Relaxed structures from a DFT study of interstitial O in Si (Fd-3m)

They can include metastable forms and reference structures, such as a clean host or a free molecule. Learned potentials proposed many of the starting structures, and made any amorphous part.

A periodic cell (OSi256), relaxed in HSE06:
257
Lattice="-10.8781 10.8781 10.8781 10.8781 -10.8781 10.8781 10.8781 10.8781 -10.8781" pbc="T T T"
Si 10.88 10.872 -10.874
Si 9.517 9.515 -9.516
Si 10.877 8.156 -8.157
Si 8.159 10.876 -8.155
Si 14.952 6.8 -6.802
Si 6.8 9.517 -6.796
Si 12.236 9.517 -6.798
Si 5.44 5.439 -5.438
Si 10.876 5.439 -5.438
Si 8.161 8.159 -5.436
Si 13.595 8.157 -5.44
Si 5.441 10.879 -5.437
Si 6.801 6.799 -4.079
Si 12.236 6.798 -4.078
Si 4.082 9.521 -4.078
Si 9.521 9.517 -4.075
Si 6.801 12.237 -4.076
Si 4.081 14.961 -4.082
Si 4.082 4.127 -4.031
Si 13.596 5.396 -2.762
Si 5.441 2.719 -2.72
Si 10.876 2.72 -2.719
Si 8.161 5.44 -2.718
Si 2.719 5.47 -2.688
Si 5.441 8.161 -2.718
Si 10.883 8.165 -2.709
Si 2.722 10.881 -2.72
Si 8.162 10.879 -2.716
Si 5.439 13.6 -2.722
Si 4.082 1.361 -1.358
Si 14.952 1.356 -1.358
Si 6.801 4.079 -1.359
Si 12.236 4.08 -1.359
Si 17.688 4.057 -1.371
Si 14.987 6.723 -1.435
Si 9.521 6.802 -1.356
Si 1.363 9.524 -1.357
Si 6.801 9.52 -1.359
Si 4.08 12.241 -1.361
Si 1.359 20.393 -1.358
Si 20.392 1.353 -1.349
Si 1.366 4.083 -1.349
Si 4.083 6.818 -1.34
Si 13.631 8.06 -0.099
Si 5.441 0 0
Si 10.876 0.001 -0.002
Si 16.307 0 0.01
Si 2.725 2.718 0.004
Si 8.161 2.722 0.001
Si 13.595 2.719 -0.001
Si 19.04 2.709 0.007
Si 0.01 5.435 0.007
Si 5.441 5.44 0.002
Si 10.883 5.449 0.007
Si 16.334 5.408 -0.016
Si 2.719 8.17 0.011
Si 8.159 8.161 0.003
Si 0.001 10.881 -0.001
Si 5.439 10.879 -0.001
Si 2.718 13.599 -0.002
Si 2.719 19.035 0
Si 4.077 -1.357 1.358
Si 9.517 -1.358 1.357
Si 14.954 -1.362 1.363
Si 1.371 1.349 1.36
Si 6.8 1.362 1.359
Si 12.236 1.36 1.359
Si 17.675 1.356 1.366
Si -1.329 4.048 1.359
Si 4.082 4.08 1.363
Si 9.522 4.083 1.359
Si 14.961 4.074 1.356
Si 1.363 6.801 1.366
Si 6.801 6.799 1.362
Si 12.258 6.81 1.359
Si -1.354 9.514 1.356
Si 4.081 9.522 1.364
Si 9.515 9.523 1.365
Si 1.359 12.24 1.36
Si 6.798 12.239 1.357
Si 4.077 14.958 1.357
Si 1.357 17.675 1.359
Si 5.43 -2.71 2.72
Si 10.88 -2.716 2.715
Si 16.319 -2.72 2.72
Si 2.723 -0.004 2.722
Si 8.159 0.003 2.718
Si 13.601 0.002 2.717
Si 0.019 2.7 2.724
Si 5.442 2.721 2.721
Si 10.878 2.722 2.719
Si 16.318 2.718 2.723
Si -2.672 5.391 2.723
Si 2.722 5.438 2.723
Si 8.162 5.442 2.721
Si 13.603 5.436 2.715
Si 0.001 8.158 2.723
Si 5.439 8.157 2.721
Si 10.888 8.18 2.723
Si 2.717 10.876 2.717
Si 8.153 10.882 2.724
Si -0.003 13.597 2.719
Si 5.436 13.596 2.715
Si -2.723 16.313 2.721
Si 2.717 16.316 2.718
Si 9.514 -4.069 4.073
Si 14.96 -4.078 4.081
Si 6.797 -1.354 4.076
Si 12.248 -1.36 4.07
Si -1.359 1.358 4.082
Si 4.08 1.361 4.08
Si 9.519 1.362 4.078
Si 14.958 1.36 4.082
Si -4.079 4.079 4.081
Si 1.362 4.078 4.082
Si 6.801 4.082 4.08
Si 12.24 4.08 4.077
Si -1.36 6.799 4.082
Si 4.08 6.797 4.082
Si 9.528 6.804 4.074
Si 1.359 9.518 4.082
Si 6.798 9.515 4.081
Si -1.362 12.235 4.077
Si 4.079 12.229 4.071
Si 9.488 12.254 4.096
Si 1.357 14.956 4.078
Si 6.789 14.961 4.073
Si -1.363 17.674 4.08
Si 12.133 9.555 4.183
Si 8.162 -2.713 5.43
Si 13.603 -2.716 5.438
Si 0 -0.001 5.442
Si 5.44 0.003 5.438
Si 10.896 0.004 5.421
Si -2.72 2.719 5.442
Si 2.721 2.719 5.442
Si 8.159 2.722 5.439
Si 13.599 2.722 5.439
Si 0 5.439 5.442
Si 5.439 5.436 5.442
Si 10.881 5.442 5.436
Si -2.731 8.166 5.433
Si 2.718 8.156 5.441
Si 8.159 8.157 5.44
Si -0.003 10.877 5.439
Si 5.436 10.873 5.438
Si -2.723 13.594 5.436
Si 2.715 13.58 5.422
Si 5.433 16.313 5.429
Si 10.866 -5.417 5.45
Si 10.798 10.909 5.519
Si 8.137 13.609 5.45
Si 9.516 -6.797 6.801
Si 6.809 -4.09 6.777
Si 12.245 -4.069 6.803
Si 4.083 -1.364 6.794
Si 9.548 -1.361 6.77
Si 1.362 1.357 6.8
Si 6.799 1.361 6.8
Si 12.239 1.362 6.799
Si -1.358 4.078 6.802
Si 4.08 4.076 6.803
Si 9.52 4.082 6.798
Si -4.083 6.802 6.796
Si 1.36 6.796 6.802
Si 6.799 6.796 6.8
Si 12.245 6.805 6.788
Si -1.364 9.517 6.796
Si 4.077 9.516 6.8
Si 9.473 9.516 6.845
Si -4.086 12.231 6.788
Si 1.357 12.236 6.799
Si 6.789 12.231 6.803
Si 4.08 14.929 6.771
Si -1.363 14.956 6.798
Si 5.455 -2.736 8.129
Si 8.204 0.002 8.114
Si 10.866 -8.147 8.182
Si 8.16 -5.441 8.157
Si 10.889 -2.713 8.155
Si 2.724 -0.005 8.155
Si 0.003 2.716 8.162
Si 5.433 2.714 8.169
Si 10.878 2.722 8.159
Si -2.721 5.441 8.156
Si 2.718 5.435 8.162
Si 8.157 5.436 8.161
Si 13.596 5.443 8.155
Si -5.442 8.161 8.157
Si -0.003 8.159 8.156
Si 5.437 8.156 8.16
Si 10.878 8.157 8.158
Si -8.163 10.882 8.165
Si -2.723 10.879 8.155
Si 2.716 10.876 8.158
Si 8.129 10.879 8.189
Si 5.433 13.587 8.155
Si 6.879 -1.391 9.439
Si 9.541 -4.091 9.507
Si 1.38 -1.362 9.529
Si 4.082 1.338 9.529
Si -1.35 1.354 9.524
Si 9.517 1.361 9.519
Si -4.079 4.079 9.516
Si 1.366 4.069 9.524
Si 6.796 4.076 9.522
Si 12.238 4.082 9.516
Si -6.8 6.799 9.516
Si -1.36 6.798 9.516
Si 4.078 6.796 9.519
Si 9.518 6.796 9.518
Si -4.08 9.519 9.516
Si 1.357 9.517 9.517
Si 6.78 9.514 9.537
Si -1.363 12.238 9.516
Si 5.543 -0.037 10.773
Si 8.19 -2.737 10.862
Si 0.01 0.002 10.899
Si -2.719 2.72 10.877
Si 2.718 2.708 10.899
Si 8.147 2.713 10.886
Si -5.441 5.44 10.876
Si 0 5.438 10.877
Si 5.436 5.438 10.881
Si 10.875 5.436 10.879
Si -2.72 8.16 10.876
Si 2.718 8.158 10.877
Si 8.158 8.156 10.88
Si 4.329 -1.607 11.995
Si 6.883 -4.163 12.206
Si 6.786 1.337 12.236
Si -1.403 4.122 12.237
Si 4.074 4.082 12.243
Si 9.514 4.076 12.237
Si -4.097 6.816 12.234
Si 1.358 6.8 12.235
Si 6.799 6.796 12.239
Si 1.26 1.459 12.272
O 3.435 -0.678 12.952
Si 5.548 -2.829 13.559
Si 8.161 -0.006 13.593
Si 5.416 2.708 13.602
Si -0.076 2.795 13.628
Si 2.715 5.445 13.602
Si -2.748 5.467 13.599
Si 2.476 0.247 13.848
Si 4.083 -4.068 14.935
Si 6.786 -1.363 14.934
Si 1.343 4.11 14.975
Si 6.792 4.069 14.951
Si 4.04 1.47 15.067
Si 5.433 -5.429 16.311
Si 2.717 -2.697 16.305
Si 5.415 0.003 16.305
Si 2.688 2.804 16.402
Si 4.074 -1.354 17.68
Si 1.343 1.377 17.709

A periodic cell (OSi256), relaxed in DD-r2SCAN (8.5% exact exchange):
257
Lattice="-10.8755 10.8755 10.8755 10.8755 -10.8755 10.8755 10.8755 10.8755 -10.8755" pbc="T T T"
Si 9.514 9.513 -9.514
Si 10.873 8.154 -8.155
Si 8.157 10.873 -8.154
Si 14.948 6.799 -6.8
Si 6.798 9.515 -6.795
Si 12.232 9.515 -6.797
Si 5.438 5.438 -5.437
Si 10.872 5.437 -5.437
Si 8.158 8.157 -5.435
Si 13.591 8.155 -5.439
Si 5.439 10.877 -5.437
Si 6.799 6.798 -4.078
Si 12.233 6.797 -4.077
Si 4.08 9.518 -4.078
Si 9.519 9.515 -4.075
Si 6.799 12.235 -4.076
Si 4.08 4.128 -4.029
Si 13.593 5.397 -2.759
Si 5.439 2.719 -2.719
Si 10.872 2.72 -2.719
Si 8.158 5.439 -2.717
Si 2.717 5.47 -2.687
Si 5.439 8.159 -2.718
Si 10.88 8.162 -2.709
Si 2.72 10.879 -2.72
Si 8.16 10.876 -2.716
Si 5.437 13.597 -2.722
Si 4.081 1.36 -1.358
Si 14.948 1.356 -1.358
Si 6.799 4.078 -1.359
Si 12.233 4.08 -1.359
Si 17.683 4.056 -1.371
Si 14.982 6.726 -1.431
Si 9.518 6.8 -1.356
Si 1.362 9.522 -1.358
Si 6.799 9.518 -1.359
Si 4.079 12.238 -1.361
Si 1.358 20.389 -1.359
Si 20.386 1.353 -1.348
Si 1.365 4.082 -1.349
Si 4.081 6.817 -1.339
Si 13.626 8.063 -0.095
Si 5.439 0 0
Si 10.873 0.001 -0.003
Si 16.302 0 0.01
Si 2.724 2.717 0.003
Si 8.159 2.722 0
Si 13.591 2.718 -0.001
Si 19.035 2.709 0.007
Si 0.01 5.434 0.007
Si 5.439 5.439 0.002
Si 10.88 5.448 0.007
Si 16.329 5.407 -0.017
Si 2.718 8.168 0.012
Si 8.156 8.159 0.002
Si 0 10.878 -0.001
Si 5.437 10.877 -0.002
Si 2.717 13.596 -0.003
Si 2.717 19.03 0
Si 0.001 21.745 0.003
Si 4.075 -1.358 1.357
Si 9.514 -1.357 1.356
Si 14.95 -1.362 1.362
Si 1.37 1.348 1.359
Si 6.798 1.362 1.358
Si 12.232 1.36 1.358
Si 17.67 1.356 1.365
Si -1.328 4.046 1.359
Si 4.08 4.079 1.362
Si 9.519 4.083 1.359
Si 14.957 4.073 1.355
Si 1.362 6.799 1.365
Si 6.799 6.797 1.361
Si 12.255 6.809 1.359
Si -1.355 9.512 1.355
Si 4.08 9.521 1.364
Si 9.511 9.521 1.364
Si 1.358 12.237 1.359
Si 6.795 12.236 1.357
Si 4.075 14.955 1.357
Si 1.356 17.671 1.358
Si 5.428 -2.711 2.719
Si 10.876 -2.716 2.713
Si 16.314 -2.719 2.719
Si 2.723 -0.005 2.721
Si 8.157 0.003 2.717
Si 13.597 0.002 2.715
Si 0.019 2.699 2.723
Si 5.44 2.72 2.72
Si 10.875 2.721 2.717
Si 16.313 2.718 2.722
Si -2.67 5.389 2.722
Si 2.72 5.437 2.722
Si 8.16 5.441 2.72
Si 13.599 5.435 2.714
Si 0 8.156 2.722
Si 5.437 8.155 2.72
Si 10.884 8.179 2.722
Si 2.716 10.874 2.717
Si 8.15 10.88 2.723
Si -0.004 13.594 2.718
Si 5.434 13.593 2.714
Si 2.715 16.312 2.717
Si 9.511 -4.068 4.072
Si 14.956 -4.077 4.079
Si 6.795 -1.354 4.075
Si 12.244 -1.36 4.068
Si -1.359 1.357 4.08
Si 4.078 1.361 4.078
Si 9.516 1.362 4.076
Si 14.953 1.36 4.08
Si -4.078 4.078 4.08
Si 1.361 4.077 4.081
Si 6.799 4.081 4.078
Si 12.237 4.08 4.076
Si -1.361 6.797 4.08
Si 4.079 6.796 4.081
Si 9.525 6.803 4.073
Si 1.358 9.516 4.08
Si 6.795 9.513 4.08
Si -1.362 12.232 4.075
Si 4.078 12.227 4.07
Si 9.486 12.251 4.094
Si 1.356 14.953 4.077
Si 6.786 14.958 4.072
Si -1.363 17.67 4.078
Si 12.129 9.553 4.18
Si 10.863 -5.415 5.448
Si 8.159 -2.712 5.428
Si 13.599 -2.715 5.436
Si 0 -0.002 5.44
Si 5.438 0.003 5.437
Si 10.893 0.004 5.42
Si -2.719 2.718 5.44
Si 2.719 2.719 5.44
Si 8.156 2.721 5.438
Si 13.595 2.722 5.438
Si -0.001 5.438 5.44
Si 5.437 5.435 5.44
Si 10.878 5.441 5.434
Si -2.732 8.164 5.43
Si 2.717 8.154 5.439
Si 8.156 8.155 5.439
Si -0.004 10.874 5.437
Si 5.434 10.87 5.436
Si -2.723 13.591 5.434
Si 2.714 13.578 5.422
Si 8.134 13.605 5.448
Si 5.431 16.309 5.428
Si 10.796 10.906 5.517
Si 9.513 -6.795 6.799
Si 6.807 -4.089 6.776
Si 12.241 -4.068 6.801
Si 4.082 -1.364 6.792
Si 9.545 -1.36 6.768
Si 1.361 1.357 6.798
Si 6.797 1.361 6.797
Si 12.236 1.362 6.796
Si -1.359 4.077 6.8
Si 4.079 4.075 6.801
Si 9.517 4.081 6.796
Si 14.954 4.083 6.793
Si -4.083 6.801 6.794
Si 1.359 6.794 6.8
Si 6.796 6.795 6.798
Si 12.242 6.804 6.785
Si -1.365 9.515 6.793
Si 4.075 9.513 6.798
Si 9.471 9.514 6.842
Si -4.086 12.227 6.785
Si 1.356 12.233 6.796
Si 6.787 12.228 6.8
Si 4.078 14.927 6.771
Si -1.363 14.952 6.796
Si 5.453 -2.735 8.127
Si 8.201 0.002 8.112
Si 10.863 -8.145 8.18
Si 8.158 -5.44 8.155
Si 10.886 -2.712 8.152
Si 2.723 -0.005 8.153
Si 0.002 2.716 8.159
Si 5.431 2.713 8.166
Si 10.874 2.721 8.157
Si -2.721 5.439 8.154
Si 2.717 5.433 8.16
Si 8.154 5.435 8.158
Si 13.593 5.442 8.152
Si -5.441 8.159 8.154
Si -0.004 8.157 8.153
Si 5.435 8.154 8.158
Si 10.875 8.155 8.155
Si -8.162 10.88 8.162
Si -2.724 10.877 8.152
Si 2.715 10.873 8.156
Si 8.127 10.876 8.186
Si 5.431 13.584 8.152
Si 6.876 -1.39 9.437
Si 9.539 -4.09 9.504
Si 1.378 -1.361 9.525
Si 4.08 1.337 9.525
Si -1.351 1.354 9.521
Si 9.514 1.361 9.517
Si -4.079 4.079 9.514
Si 1.365 4.067 9.522
Si 6.793 4.075 9.519
Si 12.234 4.081 9.513
Si -6.799 6.798 9.513
Si -1.36 6.796 9.514
Si 4.076 6.795 9.517
Si 9.516 6.795 9.516
Si -4.079 9.517 9.513
Si 1.355 9.515 9.514
Si 6.778 9.512 9.534
Si -1.363 12.235 9.513
Si 5.539 -0.038 10.77
Si 8.188 -2.736 10.858
Si 0.009 0.001 10.895
Si -2.719 2.719 10.874
Si 2.717 2.707 10.896
Si 8.144 2.712 10.883
Si -5.44 5.439 10.873
Si -0.001 5.436 10.874
Si 5.434 5.436 10.878
Si 10.871 5.435 10.876
Si -2.72 8.158 10.873
Si 2.717 8.156 10.874
Si 8.155 8.154 10.877
Si 4.329 -1.605 11.995
Si 6.883 -4.165 12.202
Si 6.782 1.336 12.233
Si -1.4 4.119 12.234
Si 4.072 4.081 12.24
Si 9.51 4.074 12.234
Si -4.095 6.813 12.231
Si 1.357 6.798 12.232
Si 6.796 6.794 12.236
Si 1.263 1.453 12.267
O 3.462 -0.677 12.976
Si 5.549 -2.833 13.552
Si 8.158 -0.006 13.589
Si 5.412 2.707 13.598
Si -0.072 2.791 13.624
Si 2.714 5.443 13.599
Si 8.152 5.433 13.596
Si -2.746 5.464 13.595
Si 2.479 0.246 13.846
Si 4.081 -4.067 14.929
Si 6.782 -1.363 14.928
Si 6.79 4.068 14.947
Si 1.342 4.109 14.971
Si 4.035 1.473 15.066
Si 5.43 -5.427 16.306
Si 2.716 -2.695 16.299
Si 5.411 0.004 16.299
Si 2.685 2.806 16.401
Si 4.072 -1.354 17.675
Si 1.341 1.377 17.705

A periodic cell (OSi256), relaxed in r2SCAN:
257
Lattice="-10.8885 10.8885 10.8885 10.8885 -10.8885 10.8885 10.8885 10.8885 -10.8885" pbc="T T T"
Si 9.526 9.524 -9.525
Si 8.166 10.886 -8.164
Si 6.805 9.526 -6.803
Si 12.247 9.526 -6.805
Si 9.528 12.247 -6.803
Si 5.445 5.445 -5.443
Si 10.885 5.444 -5.444
Si 8.168 8.167 -5.442
Si 13.607 8.165 -5.445
Si 5.446 10.889 -5.443
Si 10.888 10.887 -5.442
Si 6.807 6.806 -4.083
Si 12.248 6.805 -4.082
Si 4.085 9.53 -4.083
Si 9.529 9.526 -4.08
Si 6.807 12.249 -4.081
Si 4.086 4.135 -4.031
Si 13.609 5.406 -2.76
Si 5.445 2.722 -2.723
Si 10.885 2.723 -2.722
Si 8.168 5.445 -2.721
Si 2.72 5.478 -2.688
Si 5.445 8.169 -2.721
Si 10.892 8.172 -2.713
Si 2.723 10.892 -2.723
Si 8.169 10.889 -2.719
Si 5.444 13.613 -2.725
Si 4.085 1.362 -1.36
Si 1.367 4.087 -1.35
Si 6.807 4.083 -1.361
Si 12.247 4.085 -1.361
Si 17.703 4.061 -1.373
Si 14.999 6.738 -1.428
Si 9.529 6.808 -1.358
Si 1.363 9.533 -1.359
Si 6.806 9.529 -1.361
Si 4.083 12.253 -1.363
Si 1.359 20.413 -1.36
Si 20.41 1.355 -1.35
Si 4.086 6.827 -1.34
Si 13.639 8.078 -0.09
Si 5.445 0 -0.001
Si 16.322 0 0.009
Si 2.727 2.72 0.003
Si 8.168 2.725 0
Si 13.607 2.721 -0.002
Si 19.057 2.712 0.007
Si 0.01 5.44 0.007
Si 5.445 5.445 0.002
Si 16.349 5.414 -0.017
Si 10.893 5.455 0.007
Si 2.721 8.179 0.012
Si 8.165 8.168 0.002
Si 0 10.891 -0.001
Si 5.443 10.89 -0.002
Si 2.72 13.612 -0.003
Si 2.72 19.053 0
Si 0.001 21.771 0.003
Si 4.081 -1.36 1.359
Si 9.525 -1.359 1.358
Si 14.967 -1.363 1.364
Si 1.372 1.349 1.361
Si 6.806 1.363 1.36
Si 12.247 1.361 1.36
Si 17.69 1.358 1.367
Si -1.329 4.05 1.36
Si 4.085 4.084 1.363
Si 9.53 4.087 1.36
Si 14.975 4.078 1.357
Si 1.363 6.808 1.367
Si 6.806 6.805 1.362
Si 12.268 6.817 1.361
Si -1.357 9.523 1.357
Si 4.084 9.533 1.366
Si 9.522 9.532 1.365
Si 1.36 12.252 1.36
Si 6.803 12.251 1.358
Si 4.08 14.973 1.358
Si 1.357 17.692 1.36
Si 5.435 -2.715 2.722
Si 16.333 -2.722 2.722
Si 2.726 -0.005 2.724
Si 8.166 0.002 2.72
Si 13.613 0.002 2.718
Si 0.02 2.701 2.726
Si 5.446 2.723 2.723
Si 10.888 2.725 2.72
Si 16.333 2.721 2.725
Si -2.672 5.393 2.725
Si 2.723 5.443 2.725
Si 8.169 5.447 2.723
Si 13.615 5.441 2.717
Si 0 8.166 2.725
Si 5.443 8.165 2.723
Si 10.895 8.188 2.725
Si 2.719 10.887 2.721
Si 8.16 10.893 2.726
Si -0.004 13.61 2.721
Si 5.44 13.609 2.717
Si 2.718 16.332 2.72
Si -0.003 19.052 2.723
Si 9.522 -4.072 4.077
Si 14.974 -4.082 4.084
Si 6.802 -1.356 4.08
Si 12.258 -1.361 4.073
Si 4.083 1.362 4.083
Si 9.528 1.363 4.081
Si 14.971 1.361 4.085
Si -4.083 4.083 4.085
Si 1.362 4.082 4.085
Si 6.807 4.085 4.083
Si 12.251 4.084 4.08
Si -1.362 6.805 4.085
Si 4.083 6.804 4.086
Si 9.535 6.811 4.078
Si 1.36 9.527 4.085
Si 6.803 9.525 4.084
Si -1.365 12.246 4.08
Si 4.082 12.242 4.076
Si 9.498 12.265 4.099
Si 1.357 14.971 4.081
Si 6.795 14.975 4.077
Si -1.365 17.691 4.083
Si 4.077 17.695 4.08
Si 12.143 9.564 4.183
Si 8.168 -2.715 5.435
Si 13.615 -2.719 5.442
Si 5.445 0.003 5.443
Si 10.906 0.004 5.426
Si -2.723 2.721 5.447
Si 2.723 2.722 5.446
Si 8.166 2.724 5.444
Si 13.611 2.725 5.444
Si -0.001 5.444 5.447
Si 5.443 5.442 5.447
Si 10.891 5.447 5.441
Si -2.736 8.174 5.436
Si 2.72 8.164 5.446
Si 8.165 8.165 5.445
Si -0.004 10.888 5.444
Si 5.44 10.883 5.442
Si -2.727 13.607 5.441
Si 2.717 13.596 5.429
Si 5.437 16.329 5.434
Si 10.875 -5.422 5.455
Si 10.81 10.919 5.523
Si 8.144 13.621 5.454
Si 9.524 -6.803 6.807
Si 6.814 -4.094 6.784
Si 12.256 -4.073 6.808
Si 4.086 -1.365 6.8
Si 9.556 -1.362 6.776
Si 1.362 1.359 6.805
Si 6.806 1.362 6.805
Si 12.25 1.364 6.805
Si -1.361 4.082 6.807
Si 4.084 4.08 6.809
Si 9.528 4.086 6.804
Si 14.972 4.087 6.801
Si -4.088 6.809 6.801
Si 1.361 6.802 6.808
Si 6.804 6.803 6.806
Si 12.257 6.812 6.792
Si -1.367 9.526 6.801
Si 4.08 9.525 6.806
Si 9.483 9.526 6.85
Si -4.092 12.242 6.792
Si 1.357 12.248 6.804
Si 6.795 12.243 6.808
Si 4.083 14.947 6.78
Si -1.365 14.97 6.803
Si 5.459 -2.738 8.137
Si 8.211 0.002 8.122
Si 10.875 -8.155 8.19
Si 8.167 -5.446 8.164
Si 10.899 -2.716 8.161
Si 2.726 -0.005 8.162
Si 0.002 2.719 8.168
Si 5.438 2.717 8.175
Si 10.887 2.725 8.167
Si -2.725 5.446 8.163
Si 2.721 5.44 8.17
Si 8.164 5.441 8.168
Si 13.609 5.448 8.161
Si -5.448 8.169 8.164
Si -0.004 8.166 8.163
Si 5.441 8.164 8.167
Si 10.888 8.164 8.165
Si -8.172 10.893 8.172
Si -2.727 10.89 8.161
Si 2.718 10.886 8.165
Si 8.137 10.889 8.195
Si 5.437 13.6 8.162
Si 6.885 -1.392 9.447
Si 9.551 -4.095 9.515
Si 1.378 -1.362 9.536
Si 4.085 1.339 9.535
Si -1.353 1.356 9.532
Si 9.525 1.363 9.528
Si -4.084 4.084 9.525
Si 1.367 4.072 9.533
Si 6.801 4.08 9.531
Si 12.249 4.086 9.524
Si -6.807 6.806 9.524
Si -1.362 6.804 9.525
Si 4.081 6.803 9.528
Si 9.527 6.803 9.527
Si -4.084 9.528 9.524
Si 1.357 9.526 9.525
Si 6.786 9.524 9.545
Si -1.365 12.25 9.524
Si 4.077 12.246 9.528
Si 5.545 -0.038 10.781
Si 8.198 -2.74 10.871
Si 0.007 0.001 10.907
Si -2.722 2.723 10.887
Si 2.721 2.71 10.908
Si 8.152 2.715 10.897
Si -5.447 5.445 10.886
Si 0 5.442 10.887
Si 5.441 5.443 10.891
Si 10.884 5.441 10.889
Si -2.724 8.168 10.885
Si 2.72 8.166 10.886
Si 8.165 8.164 10.89
Si -0.003 10.89 10.885
Si 4.338 -1.606 12.012
Si 6.895 -4.173 12.216
Si 6.788 1.337 12.248
Si -1.4 4.122 12.249
Si 9.521 4.079 12.249
Si -4.099 6.82 12.246
Si 1.359 6.806 12.247
Si 1.268 1.45 12.279
Si 4.077 4.086 12.255
Si 6.804 6.802 12.25
O 3.499 -0.673 13.02
Si 5.559 -2.841 13.566
Si 8.167 -0.006 13.604
Si 5.417 2.71 13.615
Si -0.069 2.791 13.639
Si 2.717 5.45 13.615
Si 8.161 5.44 13.612
Si -2.748 5.47 13.611
Si 0 8.17 13.605
Si 2.484 0.247 13.865
Si 4.087 -4.072 14.946
Si 6.788 -1.365 14.944
Si 1.343 4.114 14.989
Si 6.797 4.072 14.965
Si 4.037 1.48 15.088
Si 5.437 -5.434 16.326
Si 2.72 -2.699 16.317
Si 5.416 0.004 16.317
Si 2.687 2.813 16.424
Si 4.076 -1.355 17.695
Si 1.342 1.379 17.726
